Relaxed crystal structures

Ti2N2F (I4/mmm), relaxed in PBEsol:
{"group": "I4/mmm", "cell": {"a": 2.905, "c": 12.255}, "sites": [["F", "2a", 0, 0, 0], ["Ti", "4e", 0, 0, 0.161], ["N", "4e", 0, 0, 0.3311]]}

Ti3N3F2 (I4/mmm), relaxed in r2SCAN:
{"group": "I4/mmm", "cell": {"a": 2.892, "c": 20.293}, "sites": [["Ti", "2a", 0, 0, 0], ["N", "2b", 0, 0, 0.5], ["F", "4e", 0, 0, 0.0986], ["Ti", "4e", 0, 0, 0.1945], ["N", "4e", 0, 0, 0.2991]]}

Ti3N3F (P4/mmm), relaxed in r2SCAN:
{"group": "P4/mmm", "cell": {"a": 2.936, "c": 8.268}, "sites": [["F", "1a", 0, 0, 0], ["Ti", "2g", 0, 0, 0.2385], ["N", "1b", 0, 0, 0.5], ["Ti", "1d", 0.5, 0.5, 0.5], ["N", "2h", 0.5, 0.5, 0.2459]]}

Ti4ON4 (I4/mmm), relaxed in r2SCAN:
{"group": "I4/mmm", "cell": {"a": 2.933, "c": 21.074}, "sites": [["O", "2a", 0, 0, 0], ["Ti", "4e", 0, 0, 0.0853], ["N", "4e", 0, 0, 0.1979], ["Ti", "4e", 0, 0, 0.3017], ["N", "4e", 0, 0, 0.4003]]}

Ti4N4F (I4/mmm), relaxed in r2SCAN:
{"group": "I4/mmm", "cell": {"a": 2.952, "c": 20.758}, "sites": [["F", "2a", 0, 0, 0], ["Ti", "4e", 0, 0, 0.095], ["N", "4e", 0, 0, 0.1969], ["Ti", "4e", 0, 0, 0.3005], ["N", "4e", 0, 0, 0.401]]}

Ti2N2F (C2/m), relaxed in r2SCAN:
{"group": "C2/m", "cell": {"a": 12.763, "b": 2.996, "c": 5.804, "beta": 99.27}, "sites": [["Ti", "2a", 0, 0, 0], ["Ti", "2c", 0, 0, 0.5], ["Ti", "4i", 0.3231, 0, 0.6532], ["F", "4i", 0.1642, 0, 0.0745], ["N", "4i", 0.1652, 0, 0.5508], ["N", "4i", 0.491, 0, 0.7526]]}

Ti2N2F (C2/c), relaxed in r2SCAN:
{"group": "I2/a", "cell": {"a": 7.633, "b": 5.263, "c": 5.488, "beta": 94.7}, "sites": [["Ti", "8f", 0.3642, -0.0447, 0.3124], ["N", "8f", 0.4003, 0.8647, 0.6601], ["F", "4e", 0.25, 0.3243, 0.5]]}
